Relaxed structures: R-3m BaGeF6(01-12) on R-3 BaSnF6(01-12)

1 cell of BaGeF6(01-12) on 1 of BaSnF6(01-12), with [01-1-1] along [01-1-1]; the film is strained by +1.4% and +0.7% in the plane and −0.6% along its normal. The learned potential PET-MAD placed the film on the substrate, for up to three pairs of terminations. DFT then relaxed up to 6 Å on each side of the interface, with the rest of the substrate held and the rest of the film rigid, and the same atoms of each slab alone.

The interface (12 Ba, 72 F, 6 Ge and 6 Sn atoms), relaxed in r2SCAN+rVV10:
96
Lattice="4.8797 0 0 0 7.32 0 0 0 51.2" pbc="T T F"
F 3.314 6.936 6.673
F 0.232 1.645 7.666
F 0.679 5.898 7.937
Sn 4.227 7.311 8.318
Ba 1.837 3.636 8.618
F 2.714 1.141 8.986
F 3.203 5.864 9.301
F 4.195 3.308 9.872
F 0.084 0.346 10.145
F 0.944 5.145 10.839
F 1.539 2.564 11.17
Ba 2.449 7.314 11.589
Sn 4.864 3.664 11.709
F 3.284 4.735 12.191
F 3.926 2.158 12.56
F 4.809 6.905 13.043
F 0.676 4.075 13.501
F 1.56 1.502 13.984
F 2.182 6.233 14.344
Sn 0.608 0 14.857
Ba 3.048 3.66 14.857
F 3.914 1.087 15.37
F 4.536 5.818 15.729
F 0.54 3.245 16.212
F 1.287 0.415 16.671
F 2.17 5.162 17.153
F 2.793 2.573 17.513
Ba 3.659 0 18.026
Sn 1.219 3.66 18.026
F 4.524 4.747 18.539
F 0.267 2.158 18.898
F 1.15 6.905 19.382
F 1.898 4.075 19.84
F 2.77 1.493 20.342
F 3.395 6.23 20.694
Ba 4.273 3.652 21.193
Sn 1.823 7.309 21.2
F 0.262 1.077 21.712
F 0.881 5.809 22.066
F 1.768 3.256 22.564
F 2.503 0.387 23.015
F 3.423 5.146 23.534
F 4.012 2.546 23.849
Sn 2.459 3.643 24.368
Ba 0.013 7.313 24.416
F 0.942 4.78 24.923
F 1.462 2.171 25.216
F 2.425 7.009 25.856
F 3.181 3.961 26.171
F 4.063 1.346 26.807
F 4.475 6.205 27.046
Ba 0.67 3.647 27.538
Ge 3.113 7.294 27.498
F 1.778 1.098 27.973
F 2.126 5.949 28.188
F 3.062 3.502 28.945
F 3.811 0.2 29.144
F 0.158 2.445 30.041
F 4.861 4.937 29.975
Ge 3.784 3.622 30.587
Ba 1.342 7.307 30.559
F 2.574 4.845 31.137
F 2.669 2.346 31.194
F 3.73 0.006 31.988
F 4.511 3.652 32.232
F 0.768 1.229 33.059
F 0.759 6.082 33.051
Ba 2.026 3.658 33.641
Ge 4.466 7.318 33.639
F 3.295 1.233 34.231
F 3.281 6.092 34.224
F 4.42 3.666 35.048
F 0.321 7.312 35.291
F 1.45 2.422 36.111
F 1.458 4.889 36.118
Ge 0.277 3.658 36.699
Ba 2.716 7.319 36.7
F 3.972 2.432 37.283
F 3.985 4.893 37.291
F 0.231 0.006 38.107
F 1.011 3.652 38.351
F 2.125 1.237 39.214
F 2.108 6.068 39.204
Ba 3.381 3.659 39.839
Ge 0.946 7.318 39.752
F 4.661 1.241 40.338
F 4.647 6.082 40.328
F 0.885 3.665 41.261
F 1.626 7.309 41.444
F 2.787 2.397 42.248
F 2.794 4.913 42.256
Ba 3.999 7.314 42.706
Ge 1.605 3.657 42.94
F 0.514 2.285 43.389
F 0.521 5.028 43.401
F 2.408 3.65 44.479

The strained slab of R-3m BaGeF6(01-12) alone (6 Ba, 36 F and 6 Ge atoms), relaxed in r2SCAN+rVV10:
48
Lattice="4.8797 0 0 0 7.32 0 0 0 32" pbc="T T F"
F 2.348 0.011 6.717
F 4.239 1.367 7.823
F 4.226 5.95 7.817
Ge 3.14 0.002 8.261
Ba 0.742 3.662 8.486
F 1.956 1.264 8.942
F 1.944 6.069 8.936
F 3.12 3.671 9.729
F 3.849 7.316 9.944
F 0.087 2.42 10.838
F 0.1 4.899 10.843
Ba 1.364 0.004 11.337
Ge 3.8 3.664 11.419
F 2.623 2.423 11.955
F 2.638 4.916 11.96
F 3.736 0.012 12.818
F 4.517 3.658 13.061
F 0.774 1.236 13.888
F 0.765 6.089 13.881
Ge 4.472 0.004 14.469
Ba 2.032 3.665 14.47
F 3.301 1.239 15.061
F 3.288 6.099 15.053
F 4.426 3.672 15.877
F 0.327 7.318 16.121
F 1.456 2.429 16.94
F 1.464 4.896 16.948
Ba 2.722 0.005 17.53
Ge 0.283 3.664 17.529
F 3.978 2.439 18.113
F 3.991 4.899 18.12
F 0.237 0.012 18.937
F 1.017 3.658 19.18
F 2.131 1.243 20.043
F 2.115 6.074 20.033
Ge 0.952 0.004 20.581
Ba 3.387 3.665 20.668
F 4.667 1.248 21.167
F 4.653 6.088 21.158
F 0.891 3.671 22.09
F 1.632 7.316 22.273
F 2.793 2.404 23.077
F 2.8 4.92 23.086
Ba 4.005 0.001 23.535
Ge 1.611 3.663 23.77
F 0.52 2.291 24.218
F 0.527 5.035 24.23
F 2.414 3.656 25.309
